Relaxed crystal structures

NiBr2 (R-3m), relaxed in PBE:
{"group": "R-3m", "cell": {"a": 3.683, "c": 21.264}, "sites": [["Ni", "3a", 0, 0, 0], ["Br", "6c", 0, 0, 0.2672]]}

NiCl2 (R-3m), relaxed in PBE:
{"group": "R-3m", "cell": {"a": 3.494, "c": 20.013}, "sites": [["Ni", "3a", 0, 0, 0], ["Cl", "6c", 0, 0, 0.268]]}

TiMnNi2Sb2 (I-42d), relaxed in PBE:
{"group": "I-42d", "cell": {"a": 5.944, "c": 11.898}, "sites": [["Mn", "4a", 0, 0, 0], ["Ti", "4b", 0, 0, 0.5], ["Ni", "8d", 0.2654, 0.25, 0.125], ["Sb", "8c", 0, 0, 0.2452]]}

NiCl3 (Fdd2), relaxed in PBE:
{"group": "Fdd2", "cell": {"a": 7.191, "b": 9.84, "c": 20.603}, "sites": [["Ni", "8a", 0, 0, 0.0833], ["Ni", "8a", 0, 0, 0.9155], ["Cl", "16b", 0.2125, -0.0019, 0.9958], ["Cl", "16b", 0.0191, 0.2405, 0.0914], ["Cl", "16b", 0.2437, 0.0211, 0.16]]}

NiCl3 (R-3c), relaxed in PBE:
{"group": "R-3c", "cell": {"a": 5.956, "c": 15.728}, "sites": [["Ni", "6b", 0, 0, 0], ["Cl", "18e", 0.3608, 0, 0.25]]}

Ti2FeNi2Sn2 (I-42d), relaxed in PBE:
{"group": "I-42d", "cell": {"a": 6.086, "c": 11.96}, "sites": [["Fe", "4a", 0, 0, 0], ["Ni", "8c", 0, 0, 0.2405], ["Ti", "8d", 0.2487, 0.25, 0.125], ["Sn", "8d", 0.7305, 0.25, 0.125]]}

ScVNiAl (F-43m), relaxed in PBE:
{"group": "F-43m", "cell": {"a": 6.249}, "sites": [["Sc", "4a", 0, 0, 0], ["Al", "4b", 0.5, 0.5, 0.5], ["Ni", "4c", 0.25, 0.25, 0.25], ["V", "4d", 0.75, 0.75, 0.75]]}

Ni2CoCl6 (P-31m), relaxed in PBE:
{"group": "P-31m", "cell": {"a": 6.097, "c": 6.696}, "sites": [["Co", "1a", 0, 0, 0], ["Ni", "2c", "1/3", "2/3", 0], ["Cl", "6k", 0.3374, 0, 0.1953]]}

NiCl2 (Fd-3m), relaxed in PBE:
{"group": "Fd-3m", "origin": 2, "cell": {"a": 9.972}, "sites": [["Ni", "16d", 0.5, 0.5, 0.5], ["Cl", "32e", 0.2588, 0.2588, 0.2588]]}

LiNi2Cl6 (Fdd2), relaxed in PBE:
{"group": "Fdd2", "cell": {"a": 7.22, "b": 10.137, "c": 20.874}, "sites": [["Ni", "8a", 0, 0, 0.0833], ["Ni", "8a", 0, 0, 0.9138], ["Li", "8a", 0, 0, 0.4181], ["Cl", "16b", 0.2115, -0.0025, 0.9926], ["Cl", "16b", 0.0211, 0.2383, 0.0898], ["Cl", "16b", 0.2425, 0.0039, 0.1555]]}

MgNi2Cl6 (Fdd2), relaxed in PBE:
{"group": "Fdd2", "cell": {"a": 7.137, "b": 10.018, "c": 21.644}, "sites": [["Ni", "8a", 0, 0, 0.0833], ["Ni", "8a", 0, 0, 0.9146], ["Mg", "8a", 0, 0, 0.4206], ["Cl", "16b", 0.228, 0.0034, 0.994], ["Cl", "16b", 0.0041, 0.2376, 0.0891], ["Cl", "16b", 0.2427, 0.0039, 0.1564]]}
